Relaxed surfaces of SiN2K2 (I-42d)

Miller indices refer to the conventional cell with roughly a = 5.8 Å, c = 8.2 Å. A slab's termination, or an adsorbate's site, needn't be the most stable one. Unless it was free, the lattice is the bulk crystal's, which may come from another functional.

A (110) slab (24 K, 24 N and 12 Si atoms), relaxed in r2SCAN with the first 22 atoms held:
60
Lattice="8.154 0 0 0 8.1718 0 0 0 27.8178" pbc="T T F"
Si 4.077 0 11.866
Si 0 4.086 11.866
K 7.135 1.147 12.761
K 3.058 5.233 12.761
N 3.058 0.988 12.921
N 1.019 3.031 12.854
N 7.135 5.074 12.921
N 5.096 7.117 12.854
K 5.096 3.19 13.013
K 1.019 7.276 13.013
Si 2.039 2.043 13.909
Si 6.116 6.129 13.909
K 5.096 0.895 14.804
K 1.019 4.981 14.804
N 3.058 3.098 14.897
N 7.135 7.184 14.897
N 1.019 1.055 14.964
N 5.096 5.141 14.964
K 7.135 2.938 15.056
K 3.058 7.024 15.056
Si 0 0 15.952
Si 4.077 4.086 15.952
K 5.06 5.095 7.092
K 2.924 2.96 7.383
Si 7.757 7.808 8.128
K 8.111 4.28 8.54
K 4.269 8.146 8.54
N 5.17 2.91 8.722
N 2.893 5.201 8.744
N 7.076 0.883 9.012
N 0.859 7.098 8.973
Si 6.096 2.047 9.888
Si 2.01 6.139 9.883
K 5.144 5.154 10.271
K 1.139 1.113 10.499
K 3.072 3.048 10.666
N 7.122 3.092 10.866
K 7.056 7.013 10.937
N 3.039 7.182 10.865
N 5.101 1.085 10.976
N 1.045 5.149 10.971
N 5.101 3.001 16.842
N 1.045 7.108 16.846
K 7.056 5.245 16.881
N 7.122 0.994 16.951
N 3.039 5.076 16.953
K 3.072 1.038 17.152
K 1.139 2.973 17.319
K 5.144 7.104 17.547
Si 6.096 2.039 17.93
Si 2.01 6.118 17.934
N 7.076 3.203 18.805
N 0.859 5.16 18.845
N 5.17 1.176 19.096
N 2.893 7.057 19.074
K 4.269 4.112 19.278
K 8.111 7.978 19.278
Si 7.757 4.45 19.69
K 2.924 1.126 20.435
K 5.06 7.162 20.725

A (110) slab (12 K, 12 N and 6 Si atoms), relaxed in r2SCAN with the first 14 atoms held:
30
Lattice="5.7721 0 0 -0.0126 5.7721 0 0 0 28.0697" pbc="T T F"
K 2.966 4.24 11.866
N 5.745 1.467 12.025
N 5.739 4.353 11.959
K 2.972 1.354 12.118
Si 0 0 13.013
K 1.348 2.975 13.909
N 1.454 5.749 14.002
N 4.34 5.749 14.068
K 4.234 2.975 14.161
Si 2.886 0 15.056
K 0.086 1.354 15.952
N 2.859 1.467 16.045
N 2.853 4.353 16.111
K 0.08 4.24 16.204
K 2.891 5.279 6.928
N 2.862 2.074 7.586
K -0.004 2.573 7.628
Si 2.884 2.563 9.182
K 0.089 0.042 9.751
N 4.334 2.841 10.004
N 1.461 2.849 10.051
Si -0.005 2.882 11.039
Si 2.881 2.882 17.031
N 4.347 2.849 18.019
N 1.448 2.841 18.065
K 2.975 0.042 18.319
Si -0.002 2.563 18.888
K 2.882 2.573 20.442
N 5.748 2.074 20.483
K 0.005 5.279 21.142
